Relaxed structures from a DFT study of the reaction BCl3(g) → BCl2* + Cl* (dissociative adsorption) at two bonded surface atoms (bare Si and bare Si) on otherwise H-covered Si(110)

They can include metastable forms and reference structures, such as a clean host or a free molecule. Learned potentials proposed many of the starting structures, and made any amorphous part.

A slab (BCl3H22Si60), relaxed in r2SCAN+rVV10 with the first 24 atoms held:
86
Lattice="11.5311 0 0 0 10.8716 0 0 0 25" pbc="T T F"
H 0 0.499 6
H 3.844 0.499 6
H 7.687 0.499 6
H 1.922 3.578 6
H 5.766 3.578 6
H 9.609 3.578 6
H 0 5.934 6
H 3.844 5.934 6
H 7.687 5.934 6
H 1.922 9.014 6
H 5.766 9.014 6
H 9.609 9.014 6
Si 0 1.359 7.217
Si 3.844 1.359 7.217
Si 7.687 1.359 7.217
Si 1.922 2.718 7.217
Si 5.766 2.718 7.217
Si 9.609 2.718 7.217
Si 0 6.795 7.217
Si 3.844 6.795 7.217
Si 7.687 6.795 7.217
Si 1.922 8.154 7.217
Si 5.766 8.154 7.217
Si 9.609 8.154 7.217
Si 3.844 0.005 9.146
Si 1.927 4.076 9.129
Si 5.762 4.076 9.132
Si 9.608 4.081 9.126
Si 0.003 5.433 9.129
Si 3.844 5.437 9.131
Si 7.684 5.436 9.131
Si 1.926 9.515 9.128
Si 5.762 9.514 9.13
Si 9.608 9.514 9.126
Si 0.001 10.868 9.124
Si 7.685 10.87 9.126
Si 0.001 1.364 11.032
Si 7.686 1.359 11.04
Si 1.924 2.717 11.047
Si 9.609 2.718 11.038
Si 0.003 6.8 11.041
Si 7.683 6.797 11.049
Si 1.926 8.156 11.046
Si 5.761 8.156 11.049
Si 9.609 8.151 11.039
Si 3.844 1.353 11.087
Si 5.764 2.714 11.054
Si 3.844 6.791 11.054
Si 11.529 0.013 12.947
Si 9.612 4.085 12.948
Si 9.618 9.517 12.949
Si 7.69 10.862 12.949
Si 1.912 4.079 12.959
Si 5.769 4.082 12.972
Si 3.837 5.431 12.977
Si 7.694 5.438 12.969
Si 11.53 5.446 12.959
Si 1.91 9.516 12.965
Si 5.771 9.497 12.983
Si 3.845 10.853 13.022
Si 7.715 1.352 14.856
Si 11.514 1.374 14.857
Si 1.906 2.721 14.87
Si 5.773 2.666 14.851
Si 9.607 2.73 14.856
Si 3.829 6.804 14.882
Si 7.718 6.801 14.879
Si 11.526 6.807 14.873
Si 1.914 8.149 14.867
Si 5.777 8.109 14.879
Si 9.617 8.165 14.863
Si 3.822 1.364 14.954
H 11.46 0.48 16.048
H 7.754 0.481 16.065
H 1.896 3.6 16.078
H 9.605 3.59 16.077
H 7.775 5.949 16.099
H 11.519 5.934 16.086
H 3.779 5.953 16.105
H 1.912 9.025 16.077
H 5.789 8.981 16.086
H 9.616 9.039 16.075
Cl 5.795 3.827 16.593
B 3.822 0.642 16.856
Cl 5.288 0.249 17.72
Cl 2.337 0.623 17.785
